Relaxed structures from a DFT study of interstitial H near the interface of SiO2 on Si(001) (model 2)

They can include metastable forms and reference structures, such as a clean host or a free molecule. Learned potentials proposed many of the starting structures, and made any amorphous part.

A periodic cell (H7O84Si167, charge -1), relaxed in r2SCAN:
258
Lattice="12.1738 0 0 0 12.1738 0 0.0833 -0.0539 29.9199" pbc="T T T"
H 12.043 8.103 0.028
H 10.913 5.253 0.216
Si 9.047 6.905 0.261
O 7.85 7.97 0.633
Si 7.027 10.756 0.553
Si 4.133 5.249 0.704
Si 0.947 0.45 0.85
Si 11.954 4.306 1.012
O 8.43 5.611 1.025
Si 10.001 2.962 1.117
O 3.891 6.806 1.082
Si 11.119 7.745 1.119
H 3.516 1.234 1.155
Si 4.9 1.765 1.245
O 2.042 11.43 1.153
Si 10.91 11.66 1.259
Si 7.318 8.838 1.934
O 2.986 9.103 1.905
Si 6.138 0.054 2.228
Si 1.097 2.455 2.216
Si 8.692 4.568 2.256
Si 4.726 3.754 2.414
Si 3.543 7.653 2.435
Si 9.888 1.127 2.503
Si 12.066 6.096 2.47
Si 10.998 9.671 2.452
Si 2.505 10.572 2.464
Si 5.594 7.994 3.52
Si 6.724 4.247 3.582
Si 9.04 9.184 3.616
Si 4.346 11.496 3.631
Si 7.916 0.637 3.666
Si 2.917 2.971 3.675
Si 1.801 6.663 3.722
Si 11.668 1.836 3.821
Si 10.276 5.447 3.808
Si 0.629 10.229 3.834
Si 6.12 6.116 4.918
Si 3.684 1.168 4.991
Si 7.3 2.455 5.024
Si 9.635 7.335 5.038
Si 4.938 9.709 5.026
Si 8.485 10.971 5.034
Si 10.972 3.644 5.144
Si 2.397 4.814 5.054
Si 0.045 12.134 5.106
Si 1.218 8.428 5.169
Si 4.282 5.466 6.322
Si 1.89 0.56 6.415
Si 5.486 1.807 6.381
Si 9.12 3.025 6.43
Si 7.857 6.696 6.411
Si 11.496 7.879 6.431
Si 3.098 9.087 6.41
Si 6.701 10.344 6.424
Si 10.342 11.54 6.397
Si 0.611 4.263 6.482
Si 4.882 3.648 7.731
Si 6.099 -0.005 7.763
Si 9.74 1.183 7.768
Si 1.248 2.393 7.773
Si 8.501 4.863 7.769
Si 12.139 6.08 7.818
Si 3.673 7.262 7.754
Si 7.276 8.516 7.783
Si 10.937 9.724 7.779
Si 2.478 10.917 7.776
Si 7.928 0.572 9.126
Si 11.586 1.768 9.124
Si 3.063 3.029 9.124
Si 6.69 4.239 9.134
Si 1.827 6.705 9.128
Si 5.459 7.904 9.143
Si 9.11 9.113 9.13
Si 0.619 10.323 9.118
Si 4.287 11.56 9.132
Si 10.318 5.453 9.16
Si 3.665 1.194 10.501
Si 7.291 2.38 10.476
Si 10.943 3.59 10.47
Si 2.439 4.865 10.465
Si 6.098 6.088 10.487
Si 9.726 7.309 10.497
Si 1.223 8.526 10.514
Si 4.866 9.745 10.502
Si 8.53 10.934 10.504
Si 12.195 12.123 10.518
Si 9.118 2.952 11.824
Si 0.599 4.24 11.797
Si 4.271 5.472 11.826
Si 1.858 0.555 11.884
Si 5.484 1.782 11.875
Si 7.91 6.722 11.86
Si 11.544 7.929 11.863
Si 3.041 9.175 11.877
Si 6.695 10.358 11.851
Si 10.366 11.492 11.883
Si 1.247 2.43 13.148
Si 8.501 4.816 13.102
Si 12.122 6.061 13.139
Si 9.712 1.126 13.22
Si 4.901 3.648 13.184
Si 3.686 7.324 13.152
Si 7.35 8.591 13.23
Si 10.98 9.711 13.335
Si 6.033 12.117 13.272
Si 2.429 10.934 13.36
Si 1.8 6.727 14.39
Si 11.598 1.785 14.462
Si 3.08 3.028 14.509
Si 6.739 4.259 14.536
Si 10.271 5.419 14.476
Si 5.516 7.949 14.522
Si 7.869 0.508 14.607
Si 9.136 9.155 14.717
Si 0.598 10.336 14.779
Si 4.267 11.491 14.761
Si 2.539 4.969 15.702
Si 10.969 3.591 15.788
Si 6.352 6.192 15.826
Si 7.396 2.435 15.86
Si 9.401 7.103 15.885
Si 12.147 0.135 16.03
Si 3.664 1.274 15.971
Si 1.158 8.338 15.985
Si 4.858 9.558 16.127
Si 8.488 10.976 16.167
O 7.866 6.643 16.451
Si 0.608 4.472 16.962
Si 4.22 6.021 17.04
Si 11.486 7.277 17.142
Si 5.562 1.978 17.207
Si 9.347 2.597 17.194
Si 10.097 0.269 17.262
Si 3.208 8.211 17.302
Si 1.793 0.899 17.355
O 12.123 5.842 17.617
Si 6.748 9.947 17.553
O 5.311 3.319 18.098
H 2.16 11.942 18.245
O 6.023 0.837 18.261
Si 1.456 2.987 18.522
O 11.337 8.075 18.545
O 9.126 3.372 18.651
Si 4.263 4.391 18.711
O 2.995 8.518 18.91
Si 6.017 11.595 19.027
O 2.885 3.595 19.051
O 9.894 10.155 19.19
O 8.835 7.833 19.438
Si 7.281 8.381 19.358
Si 10.476 11.649 19.418
O 6.252 7.112 19.499
Si 10.241 8.635 19.567
O 4.521 11.36 19.62
O 0.471 2.906 19.809
O 12.048 11.671 19.872
O 4.872 4.927 20.111
Si 8.894 3.204 20.25
O 7.051 11.69 20.277
O 7.878 1.978 20.504
Si 2.936 8.322 20.518
H 7.059 9.191 20.578
O 9.632 0.062 20.675
Si 5.38 6.357 20.662
O 2.32 0.023 20.802
Si 8.103 0.468 21.041
O 10.303 2.863 20.961
O 8.248 4.501 20.982
O 4.073 7.263 21.007
O 1.44 7.899 20.963
O 10.972 8.658 20.998
Si 3.649 11.27 20.976
Si 11.885 2.732 21.215
O 3.24 9.734 21.227
Si 0.746 12.087 21.187
Si 12.192 7.895 21.743
O 0.156 1.289 21.791
O 11.702 6.358 21.81
O 6.32 6.003 21.941
O 4.553 11.734 22.221
O 0.108 3.834 22.307
Si 7.353 4.797 22.317
O 0.661 10.946 22.3
H 7.916 0.359 22.488
O 6.597 3.427 22.76
Si 12.01 5.275 22.96
O 0.112 8.611 23.203
O 8.268 5.239 23.583
Si 12.228 10.191 23.579
O 4.973 1.585 23.745
O 1.171 5.778 23.693
Si 4.597 0.022 23.766
O 10.72 10.745 23.793
O 10.828 5.302 24.044
Si 6.12 2.648 24.104
O 3.134 11.942 24.41
Si 9.431 4.796 24.634
O 5.705 11.396 24.612
O 9.545 3.18 24.731
O 7.336 1.845 24.825
O 8.205 10.665 24.759
O 0.98 10.486 24.878
O 3.258 5.244 24.996
O 5.639 6.349 24.972
O 6.349 8.882 24.96
Si 9.729 11.102 25.027
O 5.498 3.747 25.098
O 9.681 0.546 25.221
Si 1.671 5.424 25.177
Si 6.73 10.403 25.349
Si 8.838 1.915 25.446
Si 4.754 5.105 25.514
Si 2.399 10.996 25.492
O 0.994 4.001 25.604
Si 6.069 7.606 25.895
O 3.361 9.748 25.856
O 9.197 5.46 26.091
O 1.294 6.669 26.144
O 10.296 10.177 26.221
O 2.954 2.471 26.464
O 7.391 7.251 26.75
O 0.486 1.58 26.824
Si 1.427 2.925 26.752
O 4.86 7.918 26.919
O 2.157 11.763 26.888
O 8.761 2.22 27.023
O 6.673 10.565 26.976
H 3.656 2.593 27.114
O 4.714 5.168 27.128
Si 8.269 6.011 27.305
Si 3.75 9.026 27.266
O 12.024 8.517 27.475
Si 1.113 7.46 27.555
Si 11.129 9.884 27.569
Si 0.91 0.246 27.682
O 7.28 4.793 27.74
O 11.998 11.232 27.821
O 2.425 8.359 27.886
O 5.392 2.919 28.093
O 1.269 3.708 28.132
Si 5.75 4.507 28.168
O 5.472 0.301 28.265
O 4.431 10.061 28.316
Si 5.84 10.883 28.366
O 9.246 0.127 28.484
Si 8.847 1.697 28.538
O 9.121 6.547 28.567
O 1.02 6.304 28.681
O 10.013 9.789 28.76
Si 5.828 1.676 29.056
O 1.279 0.735 29.177
O 7.423 1.81 29.284
Si 1.362 4.815 29.296
O 9.838 2.609 29.414
O 5.508 5.127 29.629
Si 9.392 11.087 29.594
O 2.92 4.715 29.788

A periodic cell (H7O84Si167, net moment 1 μB), relaxed in r2SCAN:
258
Lattice="12.1738 0 0 0 12.1738 0 0.0833 -0.0539 29.9199" pbc="T T T"
H 12.101 8.146 0.036
H 8.948 3.816 0.281
Si 9.049 6.945 0.297
O 7.807 7.951 0.625
Si 7.019 10.707 0.559
Si 10.086 2.966 0.66
Si 4.129 5.268 0.668
Si 0.902 0.431 0.791
H 3.618 1.272 0.966
Si 12.139 4.13 1.14
O 3.879 6.818 1.06
Si 11.137 7.805 1.097
Si 4.999 1.781 1.204
O 8.591 5.705 1.246
O 2.004 11.447 1.15
Si 10.825 11.746 1.2
Si 7.286 8.818 1.949
O 2.961 9.116 1.883
Si 6.141 0.042 2.224
Si 1.084 2.373 2.252
Si 9.83 1.341 2.384
Si 4.728 3.766 2.369
Si 12.009 6.082 2.441
Si 3.518 7.665 2.411
Si 10.954 9.742 2.429
Si 8.673 4.717 2.537
Si 2.483 10.582 2.451
Si 5.556 8.008 3.523
Si 7.915 0.709 3.617
Si 6.646 4.296 3.647
Si 9.019 9.206 3.61
Si 4.327 11.511 3.612
Si 2.919 3.024 3.651
Si 1.762 6.682 3.684
Si 11.585 1.853 3.817
Si 0.599 10.253 3.814
Si 10.335 5.508 3.937
Si 3.644 1.187 4.961
Si 7.273 2.48 5.027
Si 2.369 4.854 5.043
Si 6.072 6.168 4.961
Si 4.914 9.735 5.019
Si 8.48 11.027 4.996
Si 9.637 7.412 5.087
Si 1.187 8.449 5.147
Si 12.178 12.149 5.091
Si 10.976 3.654 5.196
Si 4.241 5.504 6.343
Si 1.854 0.589 6.397
Si 5.446 1.84 6.365
Si 9.092 3.051 6.441
Si 7.842 6.733 6.422
Si 3.069 9.111 6.395
Si 6.689 10.39 6.393
Si 10.316 11.564 6.396
Si 0.618 4.28 6.508
Si 11.496 7.927 6.464
Si 6.068 0.025 7.746
Si 4.855 3.676 7.731
Si 9.719 1.208 7.77
Si 1.242 2.409 7.786
Si 8.484 4.895 7.775
Si 12.129 6.107 7.827
Si 3.64 7.301 7.763
Si 7.263 8.565 7.773
Si 10.926 9.768 7.797
Si 2.45 10.944 7.76
Si 7.899 0.6 9.116
Si 11.568 1.793 9.125
Si 3.053 3.048 9.136
Si 6.67 4.266 9.131
Si 1.808 6.735 9.144
Si 5.444 7.94 9.133
Si 9.094 9.145 9.132
Si 0.607 10.361 9.128
Si 4.262 11.583 9.12
Si 10.305 5.479 9.163
Si 12.183 -0.017 10.525
Si 3.655 1.214 10.505
Si 7.274 2.406 10.473
Si 10.931 3.615 10.471
Si 2.426 4.889 10.47
Si 6.083 6.119 10.477
Si 9.713 7.337 10.495
Si 1.205 8.558 10.52
Si 4.848 9.774 10.497
Si 8.51 10.966 10.501
Si 9.105 2.974 11.821
Si 0.586 4.263 11.8
Si 4.263 5.496 11.822
Si 6.678 10.383 11.848
Si 1.848 0.582 11.889
Si 5.474 1.804 11.877
Si 7.898 6.744 11.855
Si 11.528 7.955 11.866
Si 3.028 9.199 11.878
Si 10.35 11.52 11.88
Si 8.49 4.838 13.098
Si 12.11 6.084 13.14
Si 3.677 7.346 13.147
Si 9.702 1.151 13.221
Si 1.237 2.456 13.153
Si 4.893 3.671 13.184
Si 7.339 8.613 13.222
Si 10.968 9.738 13.333
Si 6.025 12.14 13.274
Si 2.42 10.958 13.36
Si 1.794 6.744 14.386
Si 11.589 1.806 14.465
Si 3.071 3.052 14.51
Si 6.734 4.274 14.536
Si 10.261 5.434 14.475
Si 5.51 7.967 14.514
Si 7.864 0.527 14.608
Si 9.124 9.175 14.709
Si 0.59 10.359 14.776
Si 4.258 11.513 14.759
Si 2.53 4.99 15.707
Si 10.962 3.61 15.794
Si 6.346 6.211 15.821
Si 7.392 2.45 15.863
Si 9.394 7.123 15.877
Si 12.142 0.154 16.031
Si 3.656 1.295 15.969
Si 1.158 8.359 15.974
Si 4.858 9.578 16.116
Si 8.482 10.991 16.165
O 7.86 6.664 16.443
Si 0.598 4.496 16.974
Si 4.219 6.038 17.038
Si 11.484 7.305 17.126
Si 5.556 1.991 17.204
Si 9.344 2.606 17.2
Si 10.095 0.274 17.266
Si 3.214 8.231 17.288
Si 1.787 0.925 17.356
Si 6.747 9.956 17.546
O 12.111 5.871 17.616
O 5.31 3.335 18.09
H 2.157 11.967 18.244
O 6.008 0.846 18.257
Si 1.453 3.01 18.534
O 11.342 8.134 18.51
O 9.131 3.377 18.659
Si 4.268 4.408 18.712
O 3.023 8.542 18.893
O 2.887 3.618 19.049
Si 6.018 11.603 19.021
O 9.874 10.165 19.233
Si 7.295 8.383 19.344
O 8.847 7.827 19.406
Si 10.478 11.654 19.427
O 6.268 7.115 19.491
Si 10.245 8.64 19.559
O 4.528 11.354 19.622
O 0.486 2.921 19.832
O 12.053 11.662 19.869
O 4.888 4.935 20.11
Si 8.904 3.214 20.259
O 7.063 11.702 20.261
O 7.88 1.993 20.518
Si 2.951 8.323 20.498
H 7.087 9.197 20.564
O 9.643 0.092 20.678
Si 5.398 6.366 20.658
O 2.328 0.024 20.804
O 1.454 7.871 20.908
Si 8.108 0.478 21.037
O 10.312 2.875 20.97
O 8.263 4.514 20.99
O 4.092 7.273 20.996
O 10.982 8.611 20.986
Si 3.652 11.263 20.974
Si 11.892 2.724 21.232
O 3.228 9.73 21.225
Si 0.753 12.077 21.183
Si 12.22 7.855 21.707
O 0.154 1.273 21.791
O 11.746 6.315 21.791
O 6.334 6.017 21.944
O 4.563 11.712 22.222
Si 7.359 4.805 22.319
O 0.676 10.931 22.293
O 0.115 3.8 22.352
H 7.912 0.349 22.482
O 6.582 3.439 22.742
Si 12.035 5.259 22.968
O 0.172 8.564 23.167
O 8.273 5.224 23.599
Si 0.086 10.138 23.552
O 1.199 5.759 23.701
Si 4.62 -0.011 23.767
O 4.993 1.555 23.751
O 10.736 10.641 23.77
O 10.847 5.327 24.048
Si 6.146 2.623 24.075
O 3.165 11.896 24.426
Si 9.457 4.79 24.628
O 5.73 11.356 24.607
O 7.393 1.812 24.733
O 9.596 3.172 24.693
O 8.229 10.629 24.768
O 1 10.437 24.863
O 3.317 5.207 24.965
O 5.708 6.304 25.032
O 6.381 8.836 24.967
Si 9.763 11.05 24.994
O 9.745 0.505 25.107
O 5.553 3.699 25.115
Si 1.732 5.388 25.165
Si 8.897 1.869 25.34
Si 6.753 10.363 25.345
Si 4.8 5.056 25.52
Si 2.415 10.941 25.487
O 1.054 3.967 25.598
Si 6.122 7.58 25.933
O 3.361 9.684 25.872
O 9.235 5.433 26.106
O 1.375 6.614 26.169
O 10.327 10.155 26.218
O 2.981 2.448 26.543
O 0.505 1.545 26.786
Si 1.441 2.893 26.757
O 7.455 7.254 26.797
O 8.819 2.112 26.93
O 2.157 11.709 26.883
O 4.916 7.9 26.963
O 6.682 10.507 26.973
O 4.717 5.098 27.136
H 3.664 2.55 27.214
Si 8.313 5.987 27.32
Si 3.78 8.994 27.287
O 12.084 8.495 27.447
Si 1.155 7.425 27.556
Si 11.164 9.844 27.555
Si 0.915 0.217 27.655
O 7.31 4.785 27.739
O 11.997 11.211 27.842
O 2.478 8.29 27.931
O 5.526 2.885 28.117
O 1.204 3.674 28.138
Si 5.788 4.486 28.166
O 5.621 0.292 28.3
O 4.437 10.076 28.311
O 9.105 12.026 28.274
Si 8.997 1.464 28.378
Si 5.873 10.852 28.363
O 9.152 6.441 28.64
O 0.957 6.276 28.696
O 10.075 9.672 28.773
O 1.294 0.735 29.144
Si 6.043 1.665 29.063
O 7.657 1.784 29.245
O 10.3 2.029 29.155
Si 1.344 4.792 29.277
Si 9.364 10.976 29.523
O 5.516 5.135 29.614
O 2.906 4.732 29.759

A periodic cell (H7O84Si167, net moment 1 μB), relaxed in r2SCAN:
258
Lattice="12.1738 0 0 0 12.1738 0 0.0833 -0.0539 29.9199" pbc="T T T"
H 12.134 8.178 0.044
Si 9.094 6.895 0.211
Si 7.039 10.677 0.534
Si 4.11 5.252 0.651
O 7.835 7.787 0.738
Si 0.946 0.398 0.799
Si 10.231 2.866 0.911
O 8.779 5.438 0.883
H 3.567 1.238 1.062
O 3.854 6.795 1.061
Si 11.166 7.758 1.073
O 2.066 11.427 1.132
Si 4.955 1.752 1.216
Si 0.052 4.117 1.212
Si 10.926 11.606 1.214
H 9.006 3.434 1.878
O 2.985 9.101 1.881
Si 7.319 8.778 1.965
Si 6.16 0.018 2.202
Si 1.139 2.332 2.282
Si 9.954 1.108 2.434
Si 4.714 3.757 2.356
Si 8.586 4.897 2.432
Si 3.533 7.651 2.417
Si 12.041 6.083 2.459
Si 10.992 9.643 2.457
Si 2.518 10.568 2.45
Si 5.572 8.006 3.522
Si 7.936 0.693 3.598
Si 6.634 4.351 3.589
Si 9.03 9.196 3.623
Si 4.353 11.504 3.615
Si 2.95 3.008 3.684
Si 1.787 6.681 3.709
Si 0.632 10.234 3.819
Si 11.639 1.828 3.851
Si 10.29 5.525 3.868
Si 3.681 1.173 4.977
Si 7.295 2.509 4.96
Si 6.066 6.17 4.956
Si 4.93 9.728 5.022
Si 8.495 11.025 4.999
Si 10.961 3.668 5.149
Si 2.382 4.845 5.058
Si 9.646 7.4 5.086
Si 0.043 12.125 5.117
Si 1.212 8.445 5.171
Si 1.89 0.575 6.413
Si 5.49 1.844 6.35
Si 9.096 3.052 6.412
Si 4.252 5.498 6.356
Si 7.847 6.723 6.413
Si 3.094 9.106 6.41
Si 6.706 10.382 6.395
Si 10.333 11.559 6.399
Si 0.606 4.274 6.486
Si 11.506 7.915 6.468
Si 6.093 0.026 7.74
Si 4.873 3.666 7.727
Si 9.73 1.213 7.754
Si 1.247 2.408 7.772
Si 8.493 4.887 7.765
Si 12.14 6.096 7.825
Si 3.653 7.293 7.774
Si 7.275 8.554 7.77
Si 10.938 9.759 7.797
Si 2.475 10.934 7.776
Si 7.919 0.598 9.111
Si 11.577 1.792 9.115
Si 3.062 3.043 9.122
Si 6.683 4.261 9.128
Si 1.817 6.727 9.143
Si 5.46 7.934 9.136
Si 9.105 9.138 9.13
Si 0.619 10.355 9.127
Si 4.289 11.582 9.121
Si 10.313 5.472 9.156
Si 12.19 -0.02 10.518
Si 3.665 1.212 10.498
Si 7.287 2.402 10.468
Si 10.941 3.611 10.466
Si 2.439 4.882 10.464
Si 6.096 6.113 10.476
Si 9.723 7.33 10.491
Si 1.213 8.551 10.519
Si 4.865 9.771 10.496
Si 8.524 10.962 10.495
Si 9.116 2.97 11.816
Si 0.598 4.258 11.793
Si 4.273 5.491 11.819
Si 6.693 10.38 11.846
Si 1.857 0.578 11.881
Si 5.483 1.801 11.87
Si 7.909 6.74 11.853
Si 11.536 7.951 11.863
Si 3.039 9.196 11.871
Si 10.361 11.516 11.877
Si 1.248 2.452 13.145
Si 8.5 4.835 13.095
Si 12.12 6.08 13.133
Si 3.686 7.343 13.142
Si 9.71 1.147 13.216
Si 4.903 3.667 13.179
Si 7.35 8.61 13.22
Si 10.975 9.733 13.329
Si 6.033 12.138 13.268
Si 2.427 10.954 13.352
Si 1.801 6.743 14.38
Si 11.598 1.803 14.456
Si 3.082 3.048 14.503
Si 6.742 4.274 14.531
Si 10.27 5.434 14.469
Si 5.518 7.965 14.51
Si 7.87 0.526 14.602
Si 9.133 9.172 14.708
Si 0.598 10.354 14.769
Si 4.266 11.51 14.751
Si 2.54 4.988 15.696
Si 10.97 3.607 15.783
Si 6.353 6.209 15.817
Si 7.399 2.451 15.856
Si 9.402 7.119 15.875
Si 12.149 0.15 16.021
Si 3.666 1.291 15.963
Si 1.16 8.355 15.971
Si 4.861 9.576 16.111
Si 8.488 10.99 16.159
O 7.867 6.661 16.44
Si 0.607 4.491 16.959
Si 4.222 6.037 17.032
Si 11.489 7.297 17.128
Si 5.564 1.992 17.199
Si 9.352 2.605 17.189
Si 10.102 0.276 17.254
Si 1.795 0.916 17.345
Si 3.214 8.23 17.284
Si 6.749 9.959 17.539
O 12.122 5.863 17.609
O 5.31 3.334 18.086
H 2.163 11.959 18.235
O 6.026 0.851 18.253
Si 1.456 3.001 18.515
O 11.342 8.109 18.521
O 9.139 3.374 18.649
Si 4.264 4.405 18.703
O 3.013 8.545 18.889
O 2.884 3.612 19.043
Si 6.024 11.607 19.015
O 9.885 10.165 19.203
Si 7.287 8.388 19.338
O 8.839 7.834 19.409
Si 10.484 11.654 19.411
O 6.256 7.12 19.481
Si 10.241 8.641 19.553
O 4.531 11.37 19.613
O 0.472 2.908 19.802
O 12.057 11.665 19.859
O 4.877 4.938 20.102
Si 8.903 3.213 20.247
O 7.066 11.699 20.259
O 7.887 1.988 20.508
Si 2.945 8.336 20.494
Si 5.384 6.371 20.645
H 7.072 9.197 20.56
O 9.649 0.085 20.666
O 2.329 0.033 20.797
O 1.447 7.904 20.921
Si 8.115 0.474 21.029
O 10.31 2.889 20.972
O 8.247 4.511 20.969
O 4.079 7.276 20.989
O 10.97 8.635 20.985
Si 3.656 11.276 20.964
Si 11.893 2.731 21.211
O 3.241 9.742 21.218
Si 0.753 12.086 21.173
Si 12.207 7.882 21.709
O 0.154 1.283 21.78
O 11.742 6.338 21.782
O 6.322 6.02 21.928
O 4.563 11.73 22.215
O 0.139 3.819 22.312
Si 7.34 4.801 22.294
O 0.673 10.944 22.287
H 7.925 0.35 22.475
O 6.563 3.436 22.723
Si 12.028 5.266 22.943
O 0.139 8.59 23.174
Si 0.065 10.168 23.548
O 8.251 5.216 23.576
O 4.955 1.582 23.747
O 1.172 5.771 23.708
Si 4.601 0.012 23.758
O 10.722 10.699 23.761
O 10.826 5.302 24.006
Si 6.119 2.64 24.064
O 3.144 11.907 24.408
Si 9.437 4.782 24.599
O 5.716 11.4 24.61
O 7.353 1.828 24.744
O 9.569 3.167 24.701
O 8.212 10.628 24.741
O 6.324 8.873 24.933
O 0.973 10.464 24.864
O 3.267 5.183 24.991
O 5.627 6.342 24.96
Si 9.737 11.072 24.988
O 5.535 3.73 25.096
O 9.692 0.519 25.162
Si 1.686 5.387 25.174
Si 6.734 10.386 25.325
Si 8.847 1.888 25.371
Si 4.77 5.079 25.498
Si 2.395 10.96 25.475
O 0.999 3.967 25.602
Si 6.065 7.599 25.874
O 3.333 9.698 25.861
O 9.216 5.444 26.064
O 1.333 6.611 26.181
O 10.312 10.17 26.201
O 2.927 2.449 26.586
O 7.407 7.252 26.708
O 0.464 1.544 26.8
Si 1.387 2.901 26.767
O 4.881 7.909 26.933
O 2.153 11.732 26.872
O 8.743 2.168 26.957
O 6.689 10.527 26.957
O 4.738 5.144 27.115
H 3.63 2.648 27.213
Si 8.294 6.022 27.262
Si 3.753 9.003 27.273
O 12.045 8.496 27.455
Si 11.139 9.857 27.542
Si 1.122 7.432 27.563
Si 0.908 0.217 27.654
O 7.318 4.817 27.751
O 12 11.204 27.835
O 2.448 8.303 27.92
O 5.473 2.913 28.094
O 1.12 3.685 28.143
Si 5.788 4.51 28.153
O 5.593 0.296 28.276
O 4.433 10.077 28.293
Si 5.868 10.858 28.344
O 9.226 0.057 28.427
Si 8.903 1.641 28.455
O 9.162 6.579 28.517
O 0.933 6.284 28.71
O 10.022 9.734 28.736
O 1.281 0.732 29.148
Si 5.937 1.681 29.053
O 10.036 2.497 29.243
O 7.539 1.853 29.294
Si 1.325 4.795 29.276
O 5.506 5.139 29.608
Si 9.389 11.035 29.554
O 2.9 4.725 29.709
